Relaxed structures: Pnnm InS(010) on Pnma BaBr2(101)

7 cells of InS(010) on 2 of BaBr2(101), with [201] along [010]; the film is strained by +4.1% and −1.4% in the plane and −0.3% along its normal. The learned potential PET-MAD placed the film on the substrate, for up to three pairs of terminations. DFT then relaxed up to 6 Å on each side of the interface, with the rest of the substrate held and the rest of the film rigid, and the same atoms of each slab alone.

The interface (24 Ba, 48 Br, 70 In and 70 S atoms), relaxed in r2SCAN+rVV10:
212
Lattice="9.8784 0 0 0 12.8996 0 0 0 60.48" pbc="T T F"
Br 3.712 1.483 7.047
Br 8.651 1.483 7.047
Br 1.23 6.365 8.316
Br 6.169 6.365 8.316
Ba 3.699 4.32 8.452
Ba 8.638 4.32 8.452
Br 3.703 9.587 9.348
Br 8.642 9.587 9.348
Br 1.236 2.554 9.805
Br 6.175 2.554 9.805
Ba 3.703 12.802 9.752
Ba 8.642 12.802 9.752
Ba 1.233 8.316 11.142
Ba 6.172 8.316 11.142
Br 3.702 5.56 11.43
Br 8.642 5.56 11.43
Br 1.235 11.723 11.681
Br 6.174 11.723 11.681
Br 3.705 1.694 12.396
Br 8.644 1.694 12.396
Ba 1.232 3.697 12.954
Ba 6.171 3.697 12.954
Br 3.704 9.188 13.211
Br 8.644 9.188 13.211
Br 1.235 6.607 14.15
Br 6.174 6.607 14.15
Ba 3.704 12.119 14.521
Ba 8.644 12.119 14.521
Br 1.235 1.223 15.035
Br 6.174 1.223 15.035
Br 3.704 4.11 15.591
Br 8.644 4.11 15.591
Br 1.235 10.265 15.947
Br 6.174 10.265 15.947
Ba 3.704 7.481 16.025
Ba 8.644 7.481 16.025
Ba 1.235 3.049 17.676
Ba 6.174 3.049 17.676
Br 3.704 0.266 17.754
Br 8.644 0.266 17.754
Br 1.235 6.42 18.11
Br 6.174 6.42 18.11
Br 3.704 9.307 18.666
Br 8.644 9.307 18.666
Ba 1.235 11.311 19.181
Ba 6.174 11.311 19.181
Br 3.704 3.923 19.551
Br 8.644 3.923 19.551
Br 1.235 1.342 20.49
Br 6.174 1.342 20.49
Ba 3.707 6.862 20.824
Ba 8.651 6.867 20.818
Br 6.164 8.867 21.323
Br 1.236 8.866 21.482
Br 3.64 11.665 22.088
Br 8.647 11.693 22.074
Br 1.247 4.98 22.244
Br 6.224 5.016 22.233
Ba 3.718 2.126 22.404
Ba 8.617 2.223 22.495
Ba 6.149 10.653 23.979
Br 8.491 8.011 24.061
Br 6.164 0.928 24.25
Br 1.228 1.099 24.243
Br 3.807 8.107 24.152
Ba 1.152 10.792 24.164
Br 3.904 3.874 25.054
Br 8.659 4 25.297
Ba 1.37 5.768 25.337
Ba 6.188 6.01 25.363
Br 0.746 8.687 26.756
Br 7.72 11.187 26.809
S 1.215 12.276 27.286
S 3.546 6.572 27.478
S 4.213 10.146 27.711
S 1.726 3.239 27.909
S 7.419 7.687 27.895
S 5.106 0.885 27.962
S 6.394 4.173 28.201
In 2.51 1.013 28.524
In 3.72 4.454 28.607
In 1.739 10.295 28.564
In 5.08 8.036 28.657
In 5.973 11.583 28.728
In 7.919 5.81 29.375
In 6.644 2.089 29.488
In 2.828 0.356 31.222
In 0.133 5.796 31.24
In 1.555 9.565 31.249
In 7.204 11.326 31.248
In 8.739 2.046 31.295
In 4.144 4.17 31.273
In 5.64 7.884 31.299
S 0.971 3.39 31.6
S 2.285 7.104 31.585
S 8.007 8.942 31.615
S 9.457 12.544 31.591
S 5.039 1.721 31.66
S 6.425 5.396 31.664
S 3.768 10.853 31.661
S 2.345 0.687 33.689
S 7.99 2.529 33.689
S 3.756 4.372 33.689
S 9.401 6.215 33.689
S 5.168 8.058 33.689
S 0.934 9.901 33.689
S 6.579 11.743 33.689
In 5.803 1.263 34.053
In 1.57 3.106 34.053
In 7.214 4.948 34.053
In 2.981 6.791 34.053
In 8.626 8.634 34.053
In 4.392 10.477 34.053
In 0.158 12.32 34.053
In 4.758 1.656 36.606
In 0.524 3.498 36.606
In 6.169 5.341 36.606
In 1.936 7.184 36.606
In 7.58 9.027 36.606
In 3.347 10.87 36.606
In 8.992 12.713 36.606
S 2.568 0.39 36.97
S 8.213 2.233 36.97
S 3.98 4.076 36.97
S 9.624 5.918 36.97
S 5.391 7.761 36.97
S 1.157 9.604 36.97
S 6.802 11.447 36.97
S 5.391 1.313 39.025
S 1.157 3.156 39.025
S 6.802 4.999 39.025
S 2.568 6.842 39.025
S 8.213 8.684 39.025
S 3.979 10.527 39.025
S 9.624 12.37 39.025
In 1.935 0.735 39.387
In 7.58 2.578 39.387
In 3.347 4.421 39.387
In 8.992 6.264 39.387
In 4.758 8.106 39.387
In 0.524 9.949 39.387
In 6.169 11.792 39.387
In 2.982 0.342 41.941
In 8.626 2.185 41.941
In 4.393 4.028 41.941
In 0.159 5.871 41.941
In 5.804 7.714 41.941
In 1.57 9.556 41.941
In 7.215 11.399 41.941
S 5.167 1.61 42.303
S 0.934 3.453 42.303
S 6.579 5.296 42.303
S 2.345 7.139 42.303
S 7.99 8.981 42.303
S 3.756 10.824 42.303
S 9.401 12.667 42.303
S 2.345 0.687 44.354
S 7.99 2.529 44.354
S 3.756 4.372 44.354
S 9.401 6.215 44.354
S 5.168 8.058 44.354
S 0.934 9.901 44.354
S 6.579 11.743 44.354
In 5.803 1.263 44.719
In 1.57 3.106 44.719
In 7.214 4.948 44.719
In 2.981 6.791 44.719
In 8.626 8.634 44.719
In 4.392 10.477 44.719
In 0.158 12.32 44.719
In 4.758 1.656 47.272
In 0.524 3.498 47.272
In 6.169 5.341 47.272
In 1.936 7.184 47.272
In 7.58 9.027 47.272
In 3.347 10.87 47.272
In 8.992 12.713 47.272
S 2.568 0.39 47.636
S 8.213 2.233 47.636
S 3.98 4.076 47.636
S 9.624 5.918 47.636
S 5.391 7.761 47.636
S 1.157 9.604 47.636
S 6.802 11.447 47.636
S 5.392 1.326 49.715
S 1.159 3.169 49.715
S 6.803 5.012 49.715
S 2.57 6.855 49.715
S 8.214 8.698 49.715
S 3.981 10.54 49.715
S 9.626 12.383 49.715
In 1.938 0.745 50.05
In 7.583 2.587 50.05
In 3.35 4.43 50.05
In 8.994 6.273 50.05
In 4.761 8.116 50.05
In 0.527 9.959 50.05
In 6.172 11.802 50.05
In 3.318 0.311 52.416
In 8.963 2.154 52.416
In 4.729 3.997 52.416
In 0.495 5.84 52.416
In 6.14 7.682 52.416
In 1.907 9.525 52.416
In 7.551 11.368 52.416
S 4.964 1.792 53.44
S 0.731 3.635 53.44
S 6.375 5.478 53.44
S 2.142 7.32 53.44
S 7.787 9.163 53.44
S 3.553 11.006 53.44
S 9.198 12.849 53.44

The strained slab of Pnnm InS(010) alone (70 In and 70 S atoms), relaxed in r2SCAN+rVV10:
140
Lattice="9.8784 0 0 0 12.8996 0 0 0 40.32" pbc="T T F"
S 2.077 3.071 7.167
S 0.949 12.217 7.208
S 3.093 6.727 7.434
S 4.167 10.165 7.541
S 7.418 7.791 7.745
S 5.134 0.614 7.899
S 6.324 4.163 7.893
In 2.485 0.963 8.213
In 5.02 7.911 8.238
In 3.658 4.532 8.257
In 1.781 10.344 8.413
In 7.854 5.812 9.072
In 6.546 2.128 9.262
In 5.375 11.458 9.257
In 2.692 0.53 10.961
In 8.671 2.069 11.028
In 4.081 4.227 10.971
In 0.07 5.782 10.962
In 5.576 7.88 10.979
In 1.405 9.439 11.004
In 7.387 11.242 11.081
S 0.932 3.375 11.336
S 2.258 7.067 11.344
S 9.509 12.568 11.324
S 4.981 1.758 11.427
S 6.395 5.394 11.409
S 8.089 8.861 11.356
S 3.614 10.95 11.358
S 2.338 0.693 13.434
S 7.982 2.535 13.434
S 3.749 4.378 13.434
S 9.394 6.221 13.434
S 5.16 8.064 13.434
S 0.926 9.906 13.434
S 6.571 11.749 13.434
In 5.796 1.269 13.799
In 1.562 3.112 13.799
In 7.207 4.954 13.799
In 2.973 6.797 13.799
In 8.618 8.64 13.799
In 4.385 10.483 13.799
In 0.151 12.326 13.799
In 4.75 1.662 16.352
In 0.517 3.504 16.352
In 6.162 5.347 16.352
In 1.928 7.19 16.352
In 7.573 9.033 16.352
In 3.339 10.876 16.352
In 8.984 12.718 16.352
S 2.561 0.396 16.716
S 8.206 2.239 16.716
S 3.972 4.082 16.716
S 9.617 5.924 16.716
S 5.383 7.767 16.716
S 1.15 9.61 16.716
S 6.794 11.453 16.716
S 5.383 1.319 18.77
S 1.149 3.162 18.77
S 6.794 5.005 18.77
S 2.561 6.848 18.77
S 8.205 8.69 18.77
S 3.972 10.533 18.77
S 9.617 12.376 18.77
In 1.928 0.741 19.132
In 7.573 2.584 19.132
In 3.339 4.427 19.132
In 8.984 6.269 19.132
In 4.75 8.112 19.132
In 0.517 9.955 19.132
In 6.162 11.798 19.132
In 2.974 0.348 21.686
In 8.619 2.191 21.686
In 4.385 4.034 21.686
In 0.152 5.877 21.686
In 5.796 7.719 21.686
In 1.563 9.562 21.686
In 7.208 11.405 21.686
S 5.16 1.616 22.049
S 0.926 3.459 22.049
S 6.571 5.302 22.049
S 2.337 7.144 22.049
S 7.982 8.987 22.049
S 3.748 10.83 22.049
S 9.393 12.673 22.049
S 2.338 0.693 24.1
S 7.982 2.535 24.1
S 3.749 4.378 24.1
S 9.394 6.221 24.1
S 5.16 8.064 24.1
S 0.926 9.906 24.1
S 6.571 11.749 24.1
In 5.796 1.269 24.464
In 1.562 3.112 24.464
In 7.207 4.954 24.464
In 2.973 6.797 24.464
In 8.618 8.64 24.464
In 4.385 10.483 24.464
In 0.151 12.326 24.464
In 4.75 1.662 27.017
In 0.517 3.504 27.017
In 6.162 5.347 27.017
In 1.928 7.19 27.017
In 7.573 9.033 27.017
In 3.339 10.876 27.017
In 8.984 12.718 27.017
S 2.561 0.396 27.381
S 8.206 2.239 27.381
S 3.972 4.082 27.381
S 9.617 5.924 27.381
S 5.383 7.767 27.381
S 1.15 9.61 27.381
S 6.794 11.453 27.381
S 5.385 1.332 29.46
S 1.151 3.175 29.46
S 6.796 5.018 29.46
S 2.562 6.861 29.46
S 8.207 8.704 29.46
S 3.973 10.546 29.46
S 9.618 12.389 29.46
In 1.931 0.751 29.795
In 7.576 2.593 29.795
In 3.342 4.436 29.795
In 8.987 6.279 29.795
In 4.753 8.122 29.795
In 0.52 9.965 29.795
In 6.164 11.807 29.795
In 3.31 0.317 32.162
In 8.955 2.16 32.162
In 4.721 4.003 32.162
In 0.488 5.846 32.162
In 6.133 7.688 32.162
In 1.899 9.531 32.162
In 7.544 11.374 32.162
S 4.956 1.798 33.185
S 0.723 3.641 33.185
S 6.368 5.483 33.185
S 2.134 7.326 33.185
S 7.779 9.169 33.185
S 3.545 11.012 33.185
S 9.19 12.855 33.185

The interface (24 Ba, 48 Br, 70 In and 70 S atoms), relaxed in r2SCAN+rVV10:
212
Lattice="9.8784 0 0 0 12.8996 0 0 0 61.44" pbc="T T F"
Br 3.707 1.007 6.888
Br 8.646 1.007 6.888
Ba 1.234 0.274 8.683
Ba 6.173 0.274 8.683
Br 3.698 10.559 9.051
Br 8.637 10.559 9.051
Br 3.7 6.68 9.79
Br 8.639 6.68 9.79
Ba 1.225 8.812 10.46
Ba 6.164 8.812 10.46
Br 3.704 1.655 10.68
Br 8.643 1.655 10.68
Br 1.235 11.82 11.748
Br 6.175 11.82 11.748
Ba 3.705 4.453 12.202
Ba 8.644 4.453 12.202
Br 1.235 6.423 12.632
Br 6.174 6.423 12.632
Br 3.705 9.326 13.203
Br 8.645 9.326 13.203
Br 1.236 2.619 13.558
Br 6.175 2.619 13.558
Ba 3.704 12.746 13.604
Ba 8.644 12.746 13.604
Br 3.704 5.53 15.332
Br 8.644 5.53 15.332
Ba 1.235 8.314 15.254
Ba 6.174 8.314 15.254
Br 1.235 11.685 15.688
Br 6.174 11.685 15.688
Br 3.704 1.673 16.244
Br 8.644 1.673 16.244
Ba 1.235 3.676 16.759
Ba 6.174 3.676 16.759
Br 3.704 9.188 17.129
Br 8.644 9.188 17.129
Br 1.235 6.607 18.069
Br 6.174 6.607 18.069
Ba 3.704 12.119 18.439
Ba 8.644 12.119 18.439
Br 1.235 1.223 18.953
Br 6.174 1.223 18.953
Br 3.704 4.11 19.509
Br 8.644 4.11 19.509
Ba 3.704 7.481 19.944
Ba 8.644 7.481 19.944
Br 1.235 10.265 19.865
Br 6.174 10.265 19.865
Ba 6.183 3.067 21.593
Br 3.687 0.26 21.673
Br 8.638 0.292 21.734
Ba 1.222 3.094 21.65
Br 6.066 6.493 21.943
Br 1.347 6.468 21.951
Br 3.732 9.402 22.546
Br 8.685 9.217 22.748
Ba 6.225 11.249 23.03
Ba 1.235 11.284 23.029
Br 3.753 3.992 23.387
Br 8.592 4.26 23.355
Br 5.976 1.197 24.522
Br 1.215 1.248 24.578
Ba 3.83 7.01 24.691
Ba 8.782 7.186 25.471
Br 1.474 9.102 25.459
Br 6.166 9.151 25.545
Br 1.303 4.991 25.927
Ba 8.42 2.618 26.074
Br 6.16 5.189 26.224
Ba 3.593 2.743 26.326
Br 8.756 12.674 27.516
Br 5.845 2.002 28.366
S 0.012 7.039 28.736
S 1.254 10.591 28.843
S 2.261 1.131 28.891
S 8.937 3.326 28.944
S 5.543 11.549 29.041
S 3.248 4.611 29.121
S 4.45 8.004 29.202
In 9.609 1.05 29.626
In 3.185 11.778 29.626
In 1.805 8.431 29.688
In 0.685 4.939 29.751
In 3.907 2.453 30.213
In 5.992 9.641 30.442
In 4.778 5.994 30.568
In 8.093 9.622 32.328
In 9.515 0.425 32.353
In 0.977 4.217 32.382
In 6.844 5.877 32.407
In 2.245 7.998 32.361
In 3.694 11.738 32.354
In 5.443 2.204 32.455
S 7.623 3.482 32.692
S 8.953 7.214 32.702
S 0.397 10.896 32.714
S 6.156 12.719 32.728
S 1.821 1.789 32.754
S 3.195 5.559 32.762
S 4.521 9.221 32.757
S 8.93 0.82 34.8
S 4.697 2.662 34.8
S 0.463 4.505 34.8
S 6.108 6.348 34.8
S 1.874 8.191 34.8
S 7.519 10.034 34.8
S 3.285 11.877 34.8
In 2.51 1.396 35.165
In 8.155 3.239 35.165
In 3.921 5.082 35.165
In 9.566 6.924 35.165
In 5.332 8.767 35.165
In 1.099 10.61 35.165
In 6.744 12.453 35.165
In 1.465 1.789 37.718
In 7.109 3.631 37.718
In 2.876 5.474 37.718
In 8.521 7.317 37.718
In 4.287 9.16 37.718
In 0.053 11.003 37.718
In 5.698 12.845 37.718
S 9.153 0.523 38.082
S 4.92 2.366 38.082
S 0.686 4.209 38.082
S 6.331 6.051 38.082
S 2.098 7.894 38.082
S 7.742 9.737 38.082
S 3.509 11.58 38.082
S 2.097 1.446 40.136
S 7.742 3.289 40.136
S 3.508 5.132 40.136
S 9.153 6.975 40.136
S 4.92 8.818 40.136
S 0.686 10.66 40.136
S 6.331 12.503 40.136
In 8.521 0.868 40.499
In 4.287 2.711 40.499
In 0.053 4.554 40.499
In 5.698 6.397 40.499
In 1.465 8.239 40.499
In 7.109 10.082 40.499
In 2.876 11.925 40.499
In 9.567 0.475 43.052
In 5.333 2.318 43.052
In 1.099 4.161 43.052
In 6.744 6.004 43.052
In 2.511 7.847 43.052
In 8.155 9.689 43.052
In 3.922 11.532 43.052
S 1.874 1.743 43.415
S 7.519 3.586 43.415
S 3.285 5.429 43.415
S 8.93 7.272 43.415
S 4.696 9.114 43.415
S 0.463 10.957 43.415
S 6.107 12.8 43.415
S 8.93 0.82 45.466
S 4.697 2.662 45.466
S 0.463 4.505 45.466
S 6.108 6.348 45.466
S 1.874 8.191 45.466
S 7.519 10.034 45.466
S 3.285 11.877 45.466
In 2.51 1.396 45.831
In 8.155 3.239 45.831
In 3.921 5.082 45.831
In 9.566 6.924 45.831
In 5.332 8.767 45.831
In 1.099 10.61 45.831
In 6.744 12.453 45.831
In 1.465 1.789 48.383
In 7.109 3.631 48.383
In 2.876 5.474 48.383
In 8.521 7.317 48.383
In 4.287 9.16 48.383
In 0.053 11.003 48.383
In 5.698 12.845 48.383
S 9.153 0.523 48.747
S 4.92 2.366 48.747
S 0.686 4.209 48.747
S 6.331 6.051 48.747
S 2.098 7.894 48.747
S 7.742 9.737 48.747
S 3.509 11.58 48.747
S 2.099 1.459 50.827
S 7.743 3.302 50.827
S 3.51 5.145 50.827
S 9.155 6.988 50.827
S 4.921 8.831 50.827
S 0.688 10.674 50.827
S 6.332 12.516 50.827
In 8.523 0.878 51.162
In 4.29 2.72 51.162
In 0.056 4.563 51.162
In 5.701 6.406 51.162
In 1.467 8.249 51.162
In 7.112 10.092 51.162
In 2.879 11.934 51.162
In 0.024 0.444 53.528
In 5.669 2.287 53.528
In 1.436 4.13 53.528
In 7.08 5.973 53.528
In 2.847 7.815 53.528
In 8.492 9.658 53.528
In 4.258 11.501 53.528
S 5.904 0.082 54.552
S 1.671 1.925 54.552
S 7.316 3.768 54.552
S 3.082 5.611 54.552
S 8.727 7.453 54.552
S 4.493 9.296 54.552
S 0.26 11.139 54.552

The slab of Pnma BaBr2(101) alone (24 Ba and 48 Br atoms), relaxed in r2SCAN+rVV10:
72
Lattice="9.8784 0 0 0 12.8996 0 0 0 34.56" pbc="T T F"
Br 3.707 1.007 6.577
Br 8.646 1.007 6.577
Ba 1.234 0.274 8.372
Ba 6.173 0.274 8.372
Br 3.698 10.559 8.74
Br 8.637 10.559 8.74
Br 3.7 6.68 9.479
Br 8.639 6.68 9.479
Ba 1.225 8.812 10.149
Ba 6.164 8.812 10.149
Br 3.704 1.655 10.368
Br 8.643 1.655 10.368
Br 1.235 11.82 11.437
Br 6.175 11.82 11.437
Ba 3.705 4.453 11.891
Ba 8.644 4.453 11.891
Br 1.235 6.423 12.321
Br 6.174 6.423 12.321
Br 3.705 9.326 12.892
Br 8.645 9.326 12.892
Br 1.236 2.619 13.246
Br 6.175 2.619 13.246
Ba 3.704 12.746 13.292
Ba 8.644 12.746 13.292
Ba 1.235 8.314 14.943
Ba 6.174 8.314 14.943
Br 3.704 5.53 15.021
Br 8.644 5.53 15.021
Br 1.235 11.685 15.377
Br 6.174 11.685 15.377
Br 3.704 1.673 15.933
Br 8.644 1.673 15.933
Ba 1.235 3.676 16.448
Ba 6.174 3.676 16.448
Br 3.704 9.188 16.818
Br 8.644 9.188 16.818
Br 1.235 6.607 17.758
Br 6.174 6.607 17.758
Ba 3.704 12.119 18.128
Ba 8.644 12.119 18.128
Br 1.235 1.223 18.642
Br 6.174 1.223 18.642
Br 3.704 4.11 19.198
Br 8.644 4.11 19.198
Ba 3.704 7.481 19.633
Ba 8.644 7.481 19.633
Br 1.235 10.265 19.554
Br 6.174 10.265 19.554
Ba 1.27 2.949 21.328
Ba 6.178 3.059 21.266
Br 3.618 0.266 21.357
Br 8.686 0.352 21.381
Br 1.223 6.401 21.718
Br 6.196 6.435 21.707
Br 8.679 9.254 22.255
Br 3.684 9.406 22.274
Ba 6.284 11.259 22.83
Ba 1.135 11.316 22.907
Br 3.703 4.04 23.08
Br 8.685 3.88 23.183
Br 5.882 1.313 24.066
Ba 3.712 6.979 24.364
Br 1.571 1.264 24.503
Ba 8.684 6.91 24.462
Br 6.16 8.879 25.131
Br 8.607 11.839 25.083
Br 1.279 8.876 25.195
Ba 8.467 2.021 25.789
Br 6.204 5.098 25.821
Br 1.35 4.957 26.045
Ba 3.914 2.846 26.074
Br 6.182 1.726 27.936
